Relaxed crystal structures

Pd4SnSi (Pnma), relaxed in r2SCAN+rVV10:
{"group": "Pnma", "cell": {"a": 6.778, "b": 3.454, "c": 15.866}, "sites": [["Pd", "4c", 0.004, 0.25, 0.0652], ["Pd", "4c", 0.0602, 0.25, 0.7948], ["Pd", "4c", 0.1256, 0.25, 0.3511], ["Pd", "4c", 0.1329, 0.25, 0.5454], ["Sn", "4c", 0.2533, 0.25, 0.1892], ["Si", "4c", 0.2502, 0.25, 0.944]]}

Pt5SnSi (P4/mmm), relaxed in r2SCAN+rVV10:
{"group": "P4/mmm", "cell": {"a": 3.965, "c": 7.014}, "sites": [["Pt", "1a", 0, 0, 0], ["Pt", "4i", 0, 0.5, 0.2952], ["Sn", "1c", 0.5, 0.5, 0], ["Si", "1b", 0, 0, 0.5]]}

PtSnSi (R-3m), relaxed in r2SCAN+rVV10:
{"group": "R-3m", "cell": {"a": 3.914, "c": 26.534}, "sites": [["Pt", "6c", 0, 0, 0.1051], ["Sn", "6c", 0, 0, 0.3765], ["Si", "6c", 0, 0, 0.1968]]}

PtSnSi (P4/nmm), relaxed in r2SCAN+rVV10:
{"group": "P4/nmm", "origin": 2, "cell": {"a": 4.327, "c": 6.135}, "sites": [["Si", "2a", 0.75, 0.25, 0], ["Sn", "2b", 0.75, 0.25, 0.5], ["Pt", "2c", 0.25, 0.25, 0.1992]]}

PtSnSi (R-3m), relaxed in PBEsol:
{"group": "R-3m", "cell": {"a": 3.919, "c": 26.464}, "sites": [["Pt", "6c", 0, 0, 0.1051], ["Sn", "6c", 0, 0, 0.3765], ["Si", "6c", 0, 0, 0.1973]]}

Pt5SiSb (P4/mmm), relaxed in r2SCAN+rVV10:
{"group": "P4/mmm", "cell": {"a": 3.947, "c": 7.168}, "sites": [["Pt", "1a", 0, 0, 0], ["Pt", "4i", 0, 0.5, 0.2992], ["Sb", "1c", 0.5, 0.5, 0], ["Si", "1b", 0, 0, 0.5]]}

La3SnSi (Cmcm), relaxed in r2SCAN+rVV10:
{"group": "Cmcm", "cell": {"a": 4.361, "b": 31.945, "c": 4.204}, "sites": [["La", "4c", 0, 0.4489, 0.25], ["La", "4c", 0, 0.1215, 0.25], ["La", "4c", 0, 0.2173, 0.25], ["Sn", "4c", 0, 0.3304, 0.25], ["Si", "4c", 0, 0.0216, 0.25]]}

Ca2LaSnSi (Cmcm), no spin, relaxed in r2SCAN+rVV10:
{"group": "Cmcm", "cell": {"a": 4.617, "b": 31.141, "c": 3.916}, "sites": [["La", "4c", 0, 0.4498, 0.25], ["Ca", "4c", 0, 0.1212, 0.25], ["Ca", "4c", 0, 0.2204, 0.25], ["Sn", "4c", 0, 0.3283, 0.25], ["Si", "4c", 0, 0.0241, 0.25]]}

Pd4SnSi (Pmc21), relaxed in r2SCAN+rVV10:
{"group": "Pmc2_1", "cell": {"a": 3.77, "b": 7.692, "c": 6.495}, "sites": [["Pd", "2a", 0, 0.414, 0.04], ["Pd", "2a", 0, 0.7888, 0.1604], ["Sn", "2a", 0, 0.883, 0.763], ["Pd", "2b", 0.5, 0.101, 0.9609], ["Pd", "2b", 0.5, 0.6594, 0.8845], ["Si", "2b", 0.5, 0.6217, 0.265]]}
